Relaxed surfaces of TeSeCd2 (I-42d)

Miller indices refer to the conventional cell with roughly a = 6.3 Å, c = 12.5 Å. A slab's termination, or an adsorbate's site, needn't be the most stable one. Unless it was free, the lattice is the bulk crystal's, which may come from another functional.

A (102) slab with S added as an adsorbate (16 Cd, 1 S, 8 Se and 8 Te atoms), relaxed in r2SCAN+rVV10 with the first 16 atoms held:
33
Lattice="6.3113 0 0 0 17.8315 0 0 0 21.2635" pbc="T T F"
Te 6.254 13.331 5.722
Te 6.284 17.802 5.718
Se 6.305 4.479 5.877
Se 6.278 8.928 5.883
Cd 5.088 2.309 6.597
Cd 5.179 6.694 6.606
Cd 5.022 11.047 6.699
Cd 4.945 15.581 6.694
Cd 1.444 9.018 8.04
Cd 1.536 13.368 8.013
Cd 1.318 4.441 8.126
Cd 1.413 17.704 8.101
Te 3.02 6.689 8.336
Te 3.012 2.196 8.416
Se 3.013 11.155 8.351
Se 3.007 15.576 8.427
Se 6.134 17.78 10.247
Se 6.127 4.464 10.335
Te 6.17 8.883 10.439
Te 6.167 13.39 10.362
Cd 4.48 11.141 10.641
Cd 4.718 2.198 10.7
Cd 4.551 6.572 10.722
Cd 4.525 15.695 10.658
Cd 1.598 4.615 12.212
Cd 2.015 8.891 12.178
Cd 1.932 13.289 12.191
Cd 1.473 17.744 12.239
Se 3.082 6.62 12.887
Se 3.153 11.107 12.892
Te 3.101 15.663 13.05
S 4.416 2.086 13.153
Te 2.056 2.26 13.673

A (102) slab (16 Cd, 8 Se and 8 Te atoms), relaxed in r2SCAN+rVV10 with the first 16 atoms held:
32
Lattice="6.3113 0 0 0 17.8315 0 0 0 21.2635" pbc="T T F"
Te 6.254 13.331 5.722
Te 6.284 17.802 5.718
Se 6.305 4.479 5.877
Se 6.278 8.928 5.883
Cd 5.088 2.309 6.597
Cd 5.179 6.694 6.606
Cd 5.022 11.047 6.699
Cd 4.945 15.581 6.694
Cd 1.444 9.018 8.04
Cd 1.536 13.368 8.013
Cd 1.318 4.441 8.126
Cd 1.413 17.704 8.101
Te 3.02 6.689 8.336
Te 3.012 2.196 8.416
Se 3.013 11.155 8.351
Se 3.007 15.576 8.427
Se 6.162 0.01 10.34
Te 6.167 13.391 10.348
Se 6.17 4.43 10.415
Te 6.175 8.898 10.427
Cd 4.473 11.145 10.636
Cd 4.6 6.568 10.724
Cd 4.568 15.713 10.664
Cd 4.693 2.22 10.751
Cd 1.785 0.006 12.077
Cd 1.867 4.539 12.07
Cd 2.023 8.888 12.156
Cd 1.932 13.277 12.168
Se 3.125 6.658 12.882
Se 3.148 11.104 12.885
Te 3.099 2.255 13.045
Te 3.127 15.615 13.047
